Relaxed crystal structures

GaNbTe3 (P4/nmm), relaxed in r2SCAN+rVV10:
{"group": "P4/nmm", "origin": 2, "cell": {"a": 4.795, "c": 12.648}, "sites": [["Ga", "2a", 0.75, 0.25, 0], ["Nb", "2c", 0.25, 0.25, 0.5002], ["Te", "2c", 0.25, 0.25, 0.1095], ["Te", "4f", 0.75, 0.25, 0.3653]]}

GaNbTe3 (C2/m), relaxed in r2SCAN+rVV10:
{"group": "C2/m", "cell": {"a": 7.26, "b": 11.646, "c": 7.085, "beta": 106.49}, "sites": [["Nb", "4g", 0, 0.366, 0], ["Ga", "4i", 0.1716, 0, 0.0513], ["Te", "4i", 0.7407, 0, 0.2946], ["Te", "8j", 0.2653, 0.1919, 0.2418]]}

GaNbTe3 (P-3), relaxed in r2SCAN+rVV10:
{"group": "P-3", "cell": {"a": 7.258, "c": 38.39}, "sites": [["Ga", "6g", 0.0004, 0.3333, 0.3596], ["Ga", "6g", 0.0004, 0.3333, 0.423], ["Nb", "1a", 0, 0, 0], ["Nb", "2c", 0, 0, 0.181], ["Nb", "3e", 0.5, 0, 0], ["Nb", "6g", 0.0007, 0.4992, 0.8189], ["Te", "2d", "1/3", "2/3", 0.1335], ["Te", "2d", "1/3", "2/3", 0.7703], ["Te", "2d", "1/3", "2/3", 0.9521], ["Te", "6g", 0.0003, 0.3336, 0.5456], ["Te", "6g", 0.0012, 0.3345, 0.6717], ["Te", "6g", 0.165, 0.3335, 0.2292], ["Te", "6g", 0.1662, 0.8328, 0.8667], ["Te", "6g", 0.1666, 0.8333, 0.0479]]}

GaNbTe3 (C2), relaxed in r2SCAN+rVV10:
{"group": "C2", "cell": {"a": 7.286, "b": 12.602, "c": 38.4, "beta": 92.6}, "sites": [["Ga", "4c", 0.1843, 0, 0.5761], ["Ga", "4c", 0.1852, 0.3335, 0.5769], ["Ga", "4c", 0.1852, 0.6666, 0.5769], ["Ga", "4c", 0.1991, 0, 0.6395], ["Ga", "4c", 0.2004, 0.3336, 0.6405], ["Ga", "4c", 0.2005, 0.6665, 0.6405], ["Nb", "2a", 0, 0.4163, 0], ["Nb", "2a", 0, 0.9162, 0], ["Nb", "4c", 0.0435, 0.918, 0.1829], ["Nb", "4c", 0.0445, 0.4164, 0.1829], ["Nb", "4c", 0.2061, 0.6654, 0.8173], ["Nb", "4c", 0.2078, 0.1651, 0.8172], ["Nb", "4c", 0.25, 0.1651, 0], ["Te", "4c", 0.0115, 0.5824, 0.0482], ["Te", "4c", 0.0115, 0.0823, 0.0482], ["Te", "4c", 0.0318, 0.2491, 0.1352], ["Te", "4c", 0.032, 0.7501, 0.1351], ["Te", "4c", 0.0541, 0.248, 0.2307], ["Te", "4c", 0.0543, 0.7507, 0.2307], ["Te", "4c", 0.1233, 0.9999, 0.3285], ["Te", "4c", 0.1269, 0.335, 0.3289], ["Te", "4c", 0.1272, 0.6652, 0.3289], ["Te", "4c", 0.1552, 0.3328, 0.4545], ["Te", "4c", 0.1551, 0.6672, 0.4545], ["Te", "4c", 0.157, 0.0001, 0.4547], ["Te", "4c", 0.1927, 0.4995, 0.7687], ["Te", "4c", 0.1953, 0.9996, 0.7683], ["Te", "4c", 0.2171, 0.4994, 0.8652], ["Te", "4c", 0.2181, 0.9995, 0.8653], ["Te", "4c", 0.2386, 0.3325, 0.9522], ["Te", "4c", 0.2386, 0.8325, 0.9522]]}

GaNbTe3 (Cmc21), relaxed in r2SCAN+rVV10:
{"group": "Cmc2_1", "cell": {"a": 8.193, "b": 13.779, "c": 19.964}, "sites": [["Ga", "4a", 0, 0.0314, 0], ["Ga", "4a", 0, 0.3171, 0.3002], ["Ga", "8b", 0.2448, 0.4004, 0.9059], ["Nb", "4a", 0, 0.3263, 0.7411], ["Nb", "4a", 0, 0.4348, 0.6138], ["Nb", "8b", 0.2052, 0.2547, 0.6089], ["Te", "4a", 0, 0.0003, 0.3659], ["Te", "4a", 0, 0.1424, 0.6872], ["Te", "4a", 0, 0.211, 0.0275], ["Te", "4a", 0, 0.3076, 0.506], ["Te", "4a", 0, 0.3498, 0.1728], ["Te", "4a", 0, 0.485, 0.8406], ["Te", "8b", 0.2152, 0.2328, 0.8473], ["Te", "8b", 0.2233, 0.0934, 0.1908], ["Te", "8b", 0.2395, 0.4339, 0.0365]]}
